Relaxed point defects in Pd2AgBi (Pmma)

Each is one defect in a periodic cell, named by the atoms that it adds and removes. Nearby atoms may have rearranged, and its site needn't be the most stable one. Unless it was free, the lattice is the bulk crystal's, which may come from another functional.

One Pd vacancy (Ag16Bi16Pd31), relaxed in r2SCAN+rVV10:
63
Lattice="9.4612 -5.825 0 -18.9225 0 0 -9.4612 11.6499 -10.3826" pbc="T T T"
Bi -9.461 8.706 -10.371
Bi -4.73 8.706 -10.371
Pd -9.43 5.774 -10.331
Pd -4.761 5.774 -10.331
Ag -21.284 7.251 -9.381
Ag -11.83 7.251 -9.381
Ag -21.276 10.167 -9.385
Ag -11.837 10.167 -9.385
Bi -16.557 5.714 -8.711
Pd -7.096 8.675 -8.677
Bi -7.096 5.794 -8.534
Ag -16.557 8.738 -8.403
Pd -14.177 4.344 -7.77
Pd -0.014 4.344 -7.77
Pd -9.452 4.371 -7.762
Pd -4.74 4.371 -7.762
Pd -18.887 7.245 -7.803
Pd -14.227 7.245 -7.803
Pd -23.633 7.268 -7.758
Pd -9.481 7.268 -7.758
Pd -11.778 2.892 -6.854
Pd -2.413 2.892 -6.854
Bi -21.259 5.816 -6.863
Bi -11.854 5.816 -6.863
Ag -16.557 4.306 -6.163
Ag -7.096 1.326 -6.111
Ag 2.366 1.421 -6.125
Bi -9.325 3.001 -5.265
Bi -4.867 3.001 -5.265
Pd -14.137 0.034 -5.192
Pd -9.461 0.015 -5.17
Pd -4.73 0.015 -5.17
Pd -0.054 0.034 -5.192
Bi -14.163 2.913 -5.172
Bi -0.028 2.913 -5.172
Ag -11.719 1.509 -4.207
Ag -2.472 1.509 -4.207
Ag -21.318 4.378 -4.198
Ag -11.796 4.378 -4.198
Bi 2.366 -0.101 -3.622
Bi -7.096 -0.054 -3.455
Pd -7.096 2.83 -3.474
Pd -16.557 2.858 -3.516
Pd -9.461 -1.47 -2.596
Pd -4.73 -1.47 -2.596
Pd 0.011 -1.475 -2.616
Pd 4.721 -1.475 -2.616
Pd -14.164 1.411 -2.634
Pd -9.43 1.437 -2.55
Pd -4.761 1.437 -2.55
Pd -0.027 1.411 -2.634
Pd -11.836 -2.912 -1.678
Pd -2.355 -2.912 -1.678
Bi -11.805 -0.001 -1.684
Bi -2.386 -0.001 -1.684
Ag -7.096 -4.463 -1.07
Ag 2.366 -1.51 -1.024
Ag 2.366 -4.456 -0.897
Ag -7.096 -1.529 -0.94
Bi -9.481 -2.964 -0.057
Bi -4.71 -2.964 -0.057
Pd -14.196 -0.041 -0.016
Pd 0.005 -0.041 -0.016

One Ag vacancy (Ag15Bi16Pd32), relaxed in r2SCAN+rVV10:
63
Lattice="9.4612 -5.825 0 -18.9225 0 0 -9.4612 11.6499 -10.3826" pbc="T T T"
Bi -23.662 8.752 -10.368
Bi -9.453 8.752 -10.368
Pd -18.889 5.861 -10.325
Pd -14.225 5.861 -10.325
Ag -21.28 7.289 -9.384
Ag -11.835 7.289 -9.384
Ag -21.297 10.202 -9.386
Ag -11.818 10.202 -9.386
Pd -16.557 8.796 -8.75
Bi -7.096 5.868 -8.715
Pd -7.096 8.809 -8.681
Bi -16.557 5.973 -8.491
Pd -18.927 4.39 -7.765
Pd -14.188 4.39 -7.765
Pd -9.45 4.39 -7.809
Pd -4.742 4.39 -7.809
Pd -23.656 7.293 -7.78
Pd -18.91 7.302 -7.759
Pd -14.204 7.302 -7.759
Pd -9.459 7.293 -7.78
Bi -21.314 5.82 -6.87
Bi -11.8 5.82 -6.87
Pd -11.794 2.916 -6.848
Pd -2.398 2.916 -6.848
Ag 2.365 1.445 -6.174
Ag -7.096 4.347 -6.212
Ag -16.557 4.372 -6.143
Bi -9.332 2.8 -5.254
Bi -4.86 2.8 -5.254
Bi -14.175 2.88 -5.183
Bi -0.017 2.88 -5.183
Pd -18.974 5.765 -5.193
Pd -14.141 5.765 -5.193
Pd -9.439 5.762 -5.183
Pd -4.753 5.762 -5.183
Ag -11.805 1.424 -4.202
Ag -2.387 1.424 -4.202
Ag -21.389 4.296 -4.21
Ag -11.725 4.296 -4.21
Bi -7.096 0.058 -3.615
Bi 2.365 0.006 -3.48
Pd -16.557 2.931 -3.521
Pd -7.096 2.961 -3.472
Pd -9.49 -1.446 -2.629
Pd -4.702 -1.446 -2.629
Pd -14.19 1.446 -2.598
Pd -9.455 1.447 -2.617
Pd -4.737 1.447 -2.617
Pd -0.002 1.446 -2.598
Pd -14.221 -1.462 -2.549
Pd 0.029 -1.462 -2.549
Pd -11.835 -2.933 -1.67
Pd -2.356 -2.933 -1.67
Bi -11.848 -0.02 -1.69
Bi -2.344 -0.02 -1.69
Ag -7.096 -1.39 -1.072
Ag -7.096 -4.341 -0.971
Ag 2.365 -4.342 -1.02
Ag 2.365 -1.38 -0.881
Bi -9.458 -2.885 -0.023
Bi -4.733 -2.885 -0.023
Pd -9.468 0.02 -0.018
Pd -4.724 0.02 -0.018

One Bi vacancy (Ag16Bi15Pd32), relaxed in r2SCAN+rVV10:
63
Lattice="9.4612 -5.825 0 -18.9225 0 0 -9.4612 11.6499 -10.3826" pbc="T T T"
Pd -18.981 5.89 -10.353
Pd -14.134 5.89 -10.353
Ag -21.42 7.372 -9.422
Ag -11.695 7.372 -9.422
Ag -21.28 10.239 -9.41
Ag -11.835 10.239 -9.41
Ag -16.558 5.77 -8.834
Pd -16.558 8.674 -8.766
Bi -7.096 5.819 -8.7
Pd -7.096 8.728 -8.713
Pd -18.918 4.415 -7.859
Pd -14.197 4.415 -7.859
Pd -18.961 7.258 -7.855
Pd -14.154 7.258 -7.855
Pd -9.445 4.377 -7.806
Pd -4.748 4.377 -7.806
Pd -23.707 7.311 -7.765
Pd -9.408 7.311 -7.765
Pd -11.85 2.944 -6.885
Pd -2.343 2.944 -6.885
Bi -21.343 5.858 -6.89
Bi -11.772 5.858 -6.89
Ag -7.096 1.352 -6.388
Ag -16.558 4.403 -6.355
Ag -7.096 4.337 -6.183
Ag 2.365 1.399 -6.091
Bi -9.453 2.869 -5.257
Bi -4.739 2.869 -5.257
Pd -18.943 5.813 -5.252
Pd -14.172 5.813 -5.252
Bi -18.895 2.934 -5.21
Bi -14.22 2.934 -5.21
Pd 0.053 -0.02 -5.132
Pd 4.677 -0.02 -5.132
Ag -11.858 1.467 -4.204
Ag -2.334 1.467 -4.204
Ag -21.31 4.369 -4.208
Ag -11.805 4.369 -4.208
Bi -7.096 -0.051 -3.592
Pd -7.096 2.856 -3.579
Pd -16.558 2.811 -3.463
Bi 2.365 -0.137 -3.307
Pd -9.46 -1.463 -2.613
Pd -4.733 -1.463 -2.613
Pd 0.021 -1.481 -2.579
Pd 4.709 -1.481 -2.579
Pd -18.913 1.443 -2.559
Pd -14.202 1.443 -2.559
Pd -9.451 1.438 -2.641
Pd -4.741 1.438 -2.641
Pd -11.869 -2.906 -1.665
Pd -2.323 -2.906 -1.665
Bi -11.814 0.012 -1.687
Bi -2.378 0.012 -1.687
Ag 2.365 -4.362 -1.061
Ag -7.096 -1.456 -1.022
Ag -7.096 -4.491 -0.865
Bi -14.36 -2.743 -0.052
Bi 0.167 -2.743 -0.052
Pd 0.036 -5.753 -0.018
Pd 4.693 -5.753 -0.018
Bi -9.465 -2.9 0.001
Bi -4.727 -2.9 0.001
